Relaxed surfaces of TiGaSi (Cmcm)

Miller indices refer to the conventional cell with roughly a = 3.7 Å, b = 13.7 Å, c = 3.6 Å. A slab's termination, or an adsorbate's site, needn't be the most stable one. Unless it was free, the lattice is the bulk crystal's, which may come from another functional.

A (010) slab with Ga4 beyond the crystal's formula (Ga12Si8Ti8), relaxed in r2SCAN:
28
Lattice="5.1366 0 0 0.0473 5.1364 0 0 0 28.3686" pbc="T T F"
Ga 3.541 1.614 7.468
Ga 0.971 2.234 7.465
Ga 2.944 4.189 7.466
Ga 0.375 4.809 7.467
Ti 1.934 0.643 9.487
Ti 4.526 3.212 9.487
Si 4.502 0.644 10.018
Si 1.957 3.211 10.013
Si 3.221 1.936 11.638
Si 0.693 4.487 11.638
Ti 0.653 1.918 12.038
Ti 3.262 4.505 12.037
Ga 1.932 0.642 14.141
Ga 4.525 3.21 14.142
Ga 4.5 0.642 14.227
Ga 1.956 3.21 14.228
Ti 3.235 1.934 16.33
Ti 0.674 4.484 16.331
Si 0.667 1.916 16.73
Si 3.242 4.502 16.731
Si 1.931 0.641 18.356
Si 4.522 3.209 18.351
Ti 4.499 0.64 18.881
Ti 1.954 3.209 18.882
Ga 2.917 1.619 20.904
Ga 0.347 2.238 20.9
Ga 3.561 4.18 20.901
Ga 0.991 4.8 20.902

A (010) slab with Ga4 beyond the crystal's formula (Ga6Si2Ti2), relaxed in r2SCAN:
10
Lattice="3.6154 0 0 0 3.6488 0 0 0 25.7939" pbc="T T F"
Ga 2.712 0 7.304
Ga 0.904 0 9.473
Ga 2.712 1.824 9.553
Ti 0.904 1.824 11.705
Si 2.712 0 12.025
Si 0.904 0 13.769
Ti 2.712 1.824 14.089
Ga 0.904 1.824 16.241
Ga 2.712 0 16.321
Ga 0.904 0 18.49

A (010) slab with Ga2Si2 beyond the crystal's formula (Ga10Si10Ti8), relaxed in r2SCAN:
28
Lattice="3.6154 0 0 0 7.2977 0 0 0 28.3686" pbc="T T F"
Ga 0.904 0.045 7.435
Ga 0.904 3.603 7.436
Ga 2.712 5.473 7.411
Si 2.712 1.825 7.558
Ti 0.904 1.826 9.493
Ti 0.904 5.471 9.507
Si 2.712 3.659 9.992
Si 2.712 7.287 9.989
Si 0.904 3.65 11.648
Si 0.904 7.296 11.646
Ti 2.712 1.824 12.035
Ti 2.712 5.473 12.039
Ga 0.904 1.825 14.145
Ga 0.904 5.473 14.143
Ga 2.712 0 14.225
Ga 2.712 3.648 14.224
Ti 0.904 0 16.33
Ti 0.904 3.65 16.334
Si 2.712 1.823 16.72
Si 2.712 5.475 16.723
Si 0.904 1.814 18.377
Si 0.904 5.484 18.38
Ti 2.712 0.002 18.861
Ti 2.712 3.647 18.875
Si 0.904 3.649 20.81
Ga 2.712 1.87 20.933
Ga 2.712 5.429 20.933
Ga 0.904 0 20.957
